Relaxed crystal structures

Lu16NiTi15O56 (R-3m), relaxed in r2SCAN:
{"group": "R-3m", "cell": {"a": 14.124, "c": 17.263}, "sites": [["Lu", "3a", 0, 0, 0], ["Lu", "9e", 0.5, 0, 0], ["Lu", "18h", 0.0835, -0.0835, 0.1661], ["Lu", "18g", 0.247, 0, 0.5], ["Ni", "3b", 0, 0, 0.5], ["Ti", "9d", 0.5, 0, 0.5], ["Ti", "18h", 0.0825, -0.0825, 0.6661], ["Ti", "18f", 0.25, 0, 0], ["O", "6c", 0, 0, 0.1251], ["O", "18h", 0.1667, -0.1667, 0.4585], ["O", "18h", -0.0976, 0.0976, 0.2233], ["O", "18h", 0.0976, -0.0976, 0.0272], ["O", "18h", 0.0668, -0.0668, 0.554], ["O", "18h", 0.264, -0.264, 0.3608], ["O", "36i", 0.3622, -0.0693, 0.5562], ["O", "36i", -0.029, -0.2638, 0.3621]]}

Lu15AgTi16O56 (C2/m), relaxed in r2SCAN:
{"group": "C2/m", "cell": {"a": 14.034, "b": 14.323, "c": 10.005, "beta": 90.28}, "sites": [["Ag", "2a", 0, 0, 0], ["Lu", "2b", 0, 0.5, 0], ["Lu", "4f", 0.25, 0.25, 0.5], ["Lu", "4i", 0.2373, 0, -0.0027], ["Lu", "8j", 0.1214, 0.1225, 0.262], ["Lu", "4h", 0, 0.2672, 0.5], ["Lu", "8j", 0.6312, 0.1243, 0.2407], ["Ti", "2d", 0, 0.5, 0.5], ["Ti", "2c", 0, 0, 0.5], ["Ti", "4e", 0.25, 0.25, 0], ["Ti", "4i", 0.2513, 0, 0.5107], ["Ti", "8j", 0.6309, 0.1225, 0.7498], ["Ti", "4g", 0, 0.2609, 0], ["Ti", "8j", 0.1182, 0.1324, 0.7519], ["O", "4i", 0.1125, 0, 0.1294], ["O", "4i", 0.6317, 0, 0.1175], ["O", "8j", 0.376, 0.2468, 0.6282], ["O", "4i", 0.1252, 0, 0.417], ["O", "4i", 0.1049, 0, 0.8514], ["O", "8j", 0.262, 0.1513, 0.1347], ["O", "8j", 0.9813, 0.1695, 0.1364], ["O", "4i", 0.6241, 0, 0.4115], ["O", "4i", 0.6433, 0, 0.8231], ["O", "8j", 0.7776, 0.1422, 0.1183], ["O", "8j", 0.4763, 0.1341, 0.1266], ["O", "8j", 0.3738, 0.2336, 0.9269], ["O", "8j", 0.3734, 0.2492, 0.3359], ["O", "8j", 0.5218, 0.3993, 0.6258], ["O", "8j", 0.5274, 0.1019, 0.6213], ["O", "8j", 0.2307, 0.3949, 0.6156], ["O", "8j", 0.2265, 0.1002, 0.6344]]}

Lu15CuTi16O56 (C2/m), relaxed in r2SCAN:
{"group": "C2/m", "cell": {"a": 14.006, "b": 14.316, "c": 9.985, "beta": 90.32}, "sites": [["Cu", "2a", 0, 0, 0], ["Lu", "2b", 0, 0.5, 0], ["Lu", "4f", 0.25, 0.25, 0.5], ["Lu", "4i", 0.2338, 0, -0.0015], ["Lu", "8j", 0.1195, 0.1221, 0.2601], ["Lu", "4h", 0, 0.2673, 0.5], ["Lu", "8j", 0.6323, 0.1235, 0.2405], ["Ti", "2d", 0, 0.5, 0.5], ["Ti", "2c", 0, 0, 0.5], ["Ti", "4e", 0.25, 0.25, 0], ["Ti", "4i", 0.2506, 0, 0.5123], ["Ti", "8j", 0.6323, 0.1223, 0.7486], ["Ti", "4g", 0, 0.2635, 0], ["Ti", "8j", 0.1166, 0.1322, 0.7545], ["O", "4i", 0.1026, 0, 0.123], ["O", "4i", 0.6336, 0, 0.1154], ["O", "8j", 0.3762, 0.2469, 0.6292], ["O", "4i", 0.1252, 0, 0.4142], ["O", "4i", 0.0977, 0, 0.8603], ["O", "8j", 0.259, 0.1507, 0.1356], ["O", "8j", 0.9833, 0.1711, 0.1368], ["O", "4i", 0.624, 0, 0.4096], ["O", "4i", 0.6463, 0, 0.8212], ["O", "8j", 0.7791, 0.1417, 0.1174], ["O", "8j", 0.476, 0.1326, 0.1273], ["O", "8j", 0.3735, 0.2305, 0.9292], ["O", "8j", 0.3732, 0.2497, 0.3346], ["O", "8j", 0.5224, 0.3997, 0.6255], ["O", "8j", 0.5286, 0.1018, 0.6206], ["O", "8j", 0.2304, 0.3943, 0.6135], ["O", "8j", 0.2256, 0.0992, 0.6361]]}

Lu16Ti15TeO56 (R-3m), relaxed in r2SCAN:
{"group": "R-3m", "cell": {"a": 14.197, "c": 17.388}, "sites": [["Lu", "3a", 0, 0, 0], ["Lu", "9e", 0.5, 0, 0], ["Lu", "18h", 0.0838, -0.0838, 0.1629], ["Lu", "18g", 0.253, 0, 0.5], ["Te", "3b", 0, 0, 0.5], ["Ti", "9d", 0.5, 0, 0.5], ["Ti", "18h", 0.0842, -0.0842, 0.6678], ["Ti", "18f", 0.2507, 0, 0], ["O", "6c", 0, 0, 0.1249], ["O", "18h", 0.1682, -0.1682, 0.4573], ["O", "18h", -0.0974, 0.0974, 0.2227], ["O", "18h", 0.0971, -0.0971, 0.0289], ["O", "18h", 0.0776, -0.0776, 0.5537], ["O", "18h", 0.2658, -0.2658, 0.3546], ["O", "36i", 0.3625, -0.0693, 0.5559], ["O", "36i", -0.0288, -0.2658, 0.3584]]}

PbLu15Ti16O56 (R-3m), relaxed in r2SCAN:
{"group": "R-3m", "cell": {"a": 14.184, "c": 34.621}, "sites": [["Pb", "3a", 0, 0, 0], ["Pb", "3b", 0, 0, 0.5], ["Lu", "9e", 0.5, 0, 0], ["Lu", "9d", 0.5, 0, 0.5], ["Lu", "18h", -0.0844, 0.0844, 0.0833], ["Lu", "18h", -0.0845, 0.0845, 0.5827], ["Lu", "36i", 0.7507, -0.0002, 0.2496], ["Ti", "6c", 0, 0, 0.2506], ["Ti", "18h", 0.5006, -0.5006, 0.25], ["Ti", "18h", -0.083, 0.083, 0.3338], ["Ti", "18h", -0.083, 0.083, 0.8332], ["Ti", "18f", 0.2525, 0, 0], ["Ti", "18g", 0.2522, 0, 0.5], ["O", "6c", 0, 0, 0.0604], ["O", "6c", 0, 0, 0.5692], ["O", "18h", -0.1669, 0.1669, 0.2294], ["O", "18h", -0.1659, 0.1659, 0.729], ["O", "18h", 0.0969, -0.0969, 0.1109], ["O", "18h", 0.1003, -0.1003, 0.6125], ["O", "18h", -0.0976, 0.0976, 0.0135], ["O", "18h", -0.1045, 0.1045, 0.5134], ["O", "18h", -0.0691, 0.0691, 0.2779], ["O", "18h", -0.0688, 0.0688, 0.7781], ["O", "18h", -0.2652, 0.2652, 0.1808], ["O", "18h", -0.2642, 0.2642, 0.6806], ["O", "36i", -0.3609, 0.07, 0.2779], ["O", "36i", -0.3619, 0.0693, 0.7777], ["O", "36i", 0.0249, 0.2612, 0.1806], ["O", "36i", 0.0287, 0.2642, 0.6804]]}

Lu16Ti15SbO56 (R-3m), relaxed in r2SCAN:
{"group": "R-3m", "cell": {"a": 14.185, "c": 34.736}, "sites": [["Sb", "3a", 0, 0, 0], ["Sb", "3b", 0, 0, 0.5], ["Ti", "9e", 0.5, 0, 0], ["Ti", "9d", 0.5, 0, 0.5], ["Ti", "18h", -0.0836, 0.0836, 0.0846], ["Ti", "18h", -0.0846, 0.0846, 0.5829], ["Ti", "36i", 0.75, 0.0007, 0.2505], ["Lu", "6c", 0, 0, 0.2509], ["Lu", "18h", 0.5006, -0.5006, 0.25], ["Lu", "18h", -0.0831, 0.0831, 0.3336], ["Lu", "18h", -0.0837, 0.0837, 0.8315], ["Lu", "18f", 0.254, 0, 0], ["Lu", "18g", 0.2529, 0, 0.5], ["O", "6c", 0, 0, 0.3134], ["O", "6c", 0, 0, 0.8115], ["O", "18h", -0.1686, 0.1686, 0.4786], ["O", "18h", -0.1669, 0.1669, 0.9791], ["O", "18h", 0.0979, -0.0979, 0.3616], ["O", "18h", 0.097, -0.097, 0.8608], ["O", "18h", -0.0959, 0.0959, 0.2645], ["O", "18h", -0.0989, 0.0989, 0.764], ["O", "18h", -0.0696, 0.0696, 0.0278], ["O", "18h", -0.0807, 0.0807, 0.5271], ["O", "18h", -0.2644, 0.2644, 0.4293], ["O", "18h", -0.2663, 0.2663, 0.9281], ["O", "36i", -0.3614, 0.0699, 0.0275], ["O", "36i", -0.3633, 0.0682, 0.5284], ["O", "36i", 0.0247, 0.2652, 0.4279], ["O", "36i", 0.0324, 0.2653, 0.9309]]}

PbLu15Ti16O56 (Cm), relaxed in r2SCAN:
{"group": "Im", "cell": {"a": 14.289, "b": 14.186, "c": 20.085, "beta": 90.17}, "sites": [["Pb", "2a", 0.0247, 0, -0.0264], ["Pb", "2a", 0.2626, 0, 0.0043], ["Lu", "2a", 0.0233, 0, 0.4829], ["Lu", "2a", 0.265, 0, 0.5052], ["Lu", "2a", 0.5116, 0, -0.0023], ["Lu", "2a", 0.5103, 0, 0.4985], ["Lu", "2a", 0.7655, 0, 0.0116], ["Lu", "2a", 0.7663, 0, 0.5101], ["Lu", "4b", 0.2545, 0.2344, 0.2401], ["Lu", "4b", 0.2556, 0.2373, 0.7401], ["Lu", "4b", 0.0029, 0.2543, 0.255], ["Lu", "4b", 0.0006, 0.2538, 0.752], ["Lu", "4b", 0.102, 0.123, 0.129], ["Lu", "4b", 0.1071, 0.1206, 0.6278], ["Lu", "4b", 0.8583, 0.121, 0.3705], ["Lu", "4b", 0.8578, 0.1235, 0.8688], ["Lu", "4b", 0.6258, 0.1262, 0.1267], ["Lu", "4b", 0.627, 0.1246, 0.6267], ["Lu", "4b", 0.3863, 0.1374, 0.3847], ["Lu", "4b", 0.386, 0.138, 0.8841], ["Ti", "2a", -0.0017, 0, 0.2591], ["Ti", "2a", -0.001, 0, 0.7596], ["Ti", "2a", 0.4949, 0, 0.2496], ["Ti", "2a", 0.4932, 0, 0.7497], ["Ti", "2a", 0.2471, 0, 0.2343], ["Ti", "2a", 0.249, 0, 0.7355], ["Ti", "2a", 0.7434, 0, 0.2474], ["Ti", "2a", 0.7433, 0, 0.748], ["Ti", "4b", 0.2503, 0.2546, 0.0006], ["Ti", "4b", 0.2498, 0.2523, 0.5004], ["Ti", "4b", 0.0025, 0.2444, 0.0005], ["Ti", "4b", 0.0024, 0.2393, 0.4984], ["Ti", "4b", 0.624, 0.1225, 0.375], ["Ti", "4b", 0.6239, 0.1242, 0.8754], ["Ti", "4b", 0.3886, 0.1281, 0.1203], ["Ti", "4b", 0.3854, 0.1274, 0.6201], ["Ti", "4b", 0.1388, 0.1267, 0.3701], ["Ti", "4b", 0.14, 0.1314, 0.867], ["Ti", "4b", 0.8735, 0.1259, 0.1299], ["Ti", "4b", 0.8744, 0.1251, 0.63], ["O", "2a", 0.0977, 0, 0.0626], ["O", "2a", 0.1317, 0, 0.5599], ["O", "2a", 0.8831, 0, 0.4377], ["O", "2a", 0.8848, 0, 0.938], ["O", "2a", 0.6334, 0, 0.0625], ["O", "2a", 0.6326, 0, 0.5619], ["O", "2a", 0.3816, 0, 0.4355], ["O", "2a", 0.3883, 0, 0.9319], ["O", "2a", 0.116, 0, 0.2045], ["O", "2a", 0.1182, 0, 0.7069], ["O", "2a", 0.8716, 0, 0.2894], ["O", "2a", 0.8717, 0, 0.7903], ["O", "2a", 0.142, 0, 0.4113], ["O", "2a", 0.1355, 0, 0.8995], ["O", "2a", 0.8703, 0, 0.0952], ["O", "2a", 0.8692, 0, 0.5956], ["O", "2a", 0.6262, 0, 0.2062], ["O", "2a", 0.626, 0, 0.706], ["O", "2a", 0.3712, 0, 0.2673], ["O", "2a", 0.3712, 0, 0.7739], ["O", "2a", 0.614, 0, 0.4122], ["O", "2a", 0.6165, 0, 0.9128], ["O", "2a", 0.391, 0, 0.0893], ["O", "2a", 0.383, 0, 0.5858], ["O", "4b", 0.3709, 0.2496, 0.3111], ["O", "4b", 0.3721, 0.2513, 0.8108], ["O", "4b", 0.6232, 0.254, 0.1874], ["O", "4b", 0.6218, 0.2512, 0.6881], ["O", "4b", 0.3092, 0.1618, 0.0501], ["O", "4b", 0.3004, 0.1481, 0.548], ["O", "4b", 0.7283, 0.1398, 0.4378], ["O", "4b", 0.7296, 0.1423, 0.9375], ["O", "4b", 0.9709, 0.1608, 0.0687], ["O", "4b", 0.976, 0.146, 0.5641], ["O", "4b", 0.0461, 0.1449, 0.4429], ["O", "4b", 0.0442, 0.1441, 0.9439], ["O", "4b", 0.7742, 0.1459, 0.0623], ["O", "4b", 0.7736, 0.1442, 0.5627], ["O", "4b", 0.2397, 0.1565, 0.4287], ["O", "4b", 0.2379, 0.161, 0.9273], ["O", "4b", 0.4944, 0.1498, 0.0638], ["O", "4b", 0.4924, 0.1452, 0.5632], ["O", "4b", 0.5242, 0.1497, 0.4398], ["O", "4b", 0.5245, 0.1508, 0.9396], ["O", "4b", 0.3848, 0.2633, 0.4538], ["O", "4b", 0.3848, 0.2662, 0.9523], ["O", "4b", 0.6349, 0.2621, 0.043], ["O", "4b", 0.6341, 0.2619, 0.5431], ["O", "4b", 0.3766, 0.2466, 0.1686], ["O", "4b", 0.373, 0.245, 0.6669], ["O", "4b", 0.6215, 0.2469, 0.3315], ["O", "4b", 0.6242, 0.2489, 0.8328], ["O", "4b", 0.5178, 0.3956, 0.316], ["O", "4b", 0.5206, 0.3984, 0.8171], ["O", "4b", 0.4755, 0.3952, 0.1902], ["O", "4b", 0.4737, 0.393, 0.692], ["O", "4b", 0.5149, 0.1016, 0.3154], ["O", "4b", 0.5169, 0.1035, 0.8146], ["O", "4b", 0.4875, 0.1082, 0.1881], ["O", "4b", 0.4831, 0.1051, 0.6876], ["O", "4b", 0.2236, 0.4029, 0.3141], ["O", "4b", 0.2233, 0.403, 0.8142], ["O", "4b", 0.7655, 0.3979, 0.1747], ["O", "4b", 0.7624, 0.3964, 0.6725], ["O", "4b", 0.224, 0.1016, 0.3008], ["O", "4b", 0.2253, 0.1042, 0.8011], ["O", "4b", 0.7686, 0.1098, 0.19], ["O", "4b", 0.7698, 0.1089, 0.6897]]}
